Relaxed structures: P63/mmc Ti2AlN(0001) on P-6m2 WC(10-10)

8 cells of Ti2AlN(0001) on 7 of WC(10-10), with [11-20] along [1-210]; the film is strained by −2.4% and −3.8% in the plane and +1.9% along its normal. The learned potential PET-MAD placed the film on the substrate, for up to three pairs of terminations. DFT then relaxed up to 6 Å on each side of the interface, with the rest of the substrate held and the rest of the film rigid, and the same atoms of each slab alone.

The interface (16 Al, 35 C, 16 N, 32 Ti and 35 W atoms), relaxed in r2SCAN+rVV10:
134
Lattice="0 2.9049 0 -19.8301 0 0 0 0 38.4" pbc="T T F"
W -17 2.905 7.155
W -14.167 2.905 7.155
W -11.334 2.905 7.155
W -8.501 2.905 7.155
W -5.668 2.905 7.155
W -2.835 2.905 7.155
W -0.002 2.905 7.155
C -18.417 1.452 7.882
C -15.584 1.452 7.882
C -12.751 1.452 7.882
C -9.919 1.452 7.882
C -7.086 1.452 7.882
C -4.253 1.452 7.882
C -1.42 1.452 7.882
W -16.999 1.453 9.586
W -14.166 1.453 9.586
W -11.333 1.453 9.586
W -8.5 1.453 9.586
W -5.667 1.453 9.586
W -2.834 1.453 9.586
W -0.001 1.453 9.586
C -18.419 0 10.443
C -15.586 0 10.443
C -12.753 0 10.443
C -9.92 0 10.443
C -7.087 0 10.443
C -4.254 0 10.443
C -1.421 0 10.443
W -16.997 0 12.117
W -14.164 0 12.117
W -11.332 0 12.117
W -8.499 0 12.117
W -5.666 0 12.117
W -2.833 0 12.117
W 0 0 12.117
C -18.414 1.453 12.955
C -15.581 1.453 12.955
C -12.748 1.453 12.955
C -9.915 1.453 12.955
C -7.082 1.453 12.955
C -4.249 1.453 12.955
C -1.416 1.453 12.955
W -16.991 1.453 14.63
W -11.332 1.453 14.611
W -5.67 1.453 14.634
W -2.828 1.452 14.628
W -0.003 1.453 14.62
W -14.171 1.453 14.653
W -8.493 1.453 14.652
C -18.415 0 15.422
C -4.245 0 15.432
C -15.571 0 15.515
C -12.773 0 15.461
C -9.893 0 15.459
C -7.09 0 15.515
C -1.418 0 15.486
W -11.335 0 17.044
W -19.815 0 17.129
W -17.016 0 17.131
W -5.653 0 17.137
W -14.152 0 17.24
W -8.514 0 17.238
W -2.835 0 17.157
C -4.246 1.453 17.743
C -18.401 1.453 17.755
C -12.656 1.453 18.027
C -10.041 1.453 18.029
C -15.584 1.453 18.149
C -7.086 1.453 18.117
C -1.355 1.453 18.099
Ti -11.448 0 19.643
Ti -16.223 0 19.745
Ti -1.479 0 19.724
Ti -18.868 1.453 19.689
Ti -3.995 1.453 19.707
Ti -6.571 0 19.77
Ti -13.892 1.453 19.772
Ti -8.88 1.453 19.763
N -19.667 0 20.937
N -9.782 0 20.899
N -4.822 0 20.929
N -17.176 1.453 20.886
N -14.682 0 21.004
N -12.212 1.453 20.953
N -2.337 1.453 20.951
N -7.287 1.453 21.052
Ti -17.988 0 22.102
Ti -13.029 0 22.136
Ti -3.14 0 22.12
Ti -10.558 1.453 22.123
Ti -5.619 1.453 22.138
Ti -0.651 1.453 22.117
Ti -8.118 0 22.175
Ti -15.537 1.453 22.163
Al -16.345 0.001 24.397
Al -11.387 0.001 24.397
Al -6.43 0.001 24.397
Al -1.472 0.001 24.397
Al -18.824 1.453 24.397
Al -13.866 1.453 24.397
Al -8.909 1.453 24.397
Al -3.951 1.453 24.397
Ti -15.522 1.451 26.631
Ti -10.565 1.451 26.631
Ti -5.607 1.451 26.631
Ti -0.65 1.451 26.631
Ti -18.001 2.903 26.631
Ti -13.044 2.903 26.631
Ti -8.086 2.903 26.631
Ti -3.128 2.903 26.631
N -17.178 1.45 27.826
N -12.221 1.45 27.826
N -7.263 1.45 27.826
N -2.306 1.45 27.826
N -19.657 2.903 27.826
N -14.7 2.903 27.826
N -9.742 2.903 27.826
N -4.785 2.903 27.826
Ti -18.832 1.449 29.021
Ti -13.875 1.449 29.021
Ti -8.917 1.449 29.021
Ti -3.96 1.449 29.021
Ti -16.354 2.901 29.021
Ti -11.396 2.901 29.021
Ti -6.439 2.901 29.021
Ti -1.481 2.901 29.021
Al -15.531 1.446 31.272
Al -10.573 1.446 31.272
Al -5.616 1.446 31.272
Al -0.658 1.446 31.272
Al -18.009 2.898 31.272
Al -13.052 2.898 31.272
Al -8.094 2.898 31.272
Al -3.137 2.898 31.272

The strained slab of P63/mmc Ti2AlN(0001) alone (16 Al, 16 N and 32 Ti atoms), relaxed in r2SCAN+rVV10:
64
Lattice="0 2.9049 0 -19.8301 0 0 0 0 25.6" pbc="T T F"
Ti -16.359 0.002 7.047
Ti -11.402 0.002 7.047
Ti -6.444 0.002 7.047
Ti -1.486 0.002 7.047
Ti -18.838 1.454 7.047
Ti -13.88 1.454 7.047
Ti -8.923 1.454 7.047
Ti -3.965 1.454 7.047
N -19.666 0.002 8.219
N -14.709 0.002 8.219
N -9.751 0.002 8.219
N -4.794 0.002 8.219
N -17.188 1.454 8.219
N -12.23 1.454 8.219
N -7.272 1.454 8.219
N -2.315 1.454 8.219
Ti -18.014 0.002 9.412
Ti -13.057 0.002 9.412
Ti -8.099 0.002 9.412
Ti -3.142 0.002 9.412
Ti -15.535 1.455 9.412
Ti -10.578 1.455 9.412
Ti -5.62 1.455 9.412
Ti -0.663 1.455 9.412
Al -16.35 0.004 11.679
Al -11.392 0.004 11.679
Al -6.434 0.004 11.679
Al -1.477 0.004 11.679
Al -18.828 1.456 11.679
Al -13.871 1.456 11.679
Al -8.913 1.456 11.679
Al -3.956 1.456 11.679
Ti -18.006 0.001 13.913
Ti -13.048 0.001 13.913
Ti -8.091 0.001 13.913
Ti -3.133 0.001 13.913
Ti -15.527 1.454 13.913
Ti -10.569 1.454 13.913
Ti -5.612 1.454 13.913
Ti -0.654 1.454 13.913
N -19.662 0.001 15.108
N -14.704 0.001 15.108
N -9.747 0.001 15.108
N -4.789 0.001 15.108
N -17.183 1.453 15.108
N -12.226 1.453 15.108
N -7.268 1.453 15.108
N -2.311 1.453 15.108
Ti -18.837 1.452 16.302
Ti -13.88 1.452 16.302
Ti -8.922 1.452 16.302
Ti -3.964 1.452 16.302
Ti -16.358 2.904 16.302
Ti -11.401 2.904 16.302
Ti -6.443 2.904 16.302
Ti -1.486 2.904 16.302
Al -15.535 1.449 18.553
Al -10.578 1.449 18.553
Al -5.62 1.449 18.553
Al -0.663 1.449 18.553
Al -18.014 2.901 18.553
Al -13.057 2.901 18.553
Al -8.099 2.901 18.553
Al -3.142 2.901 18.553
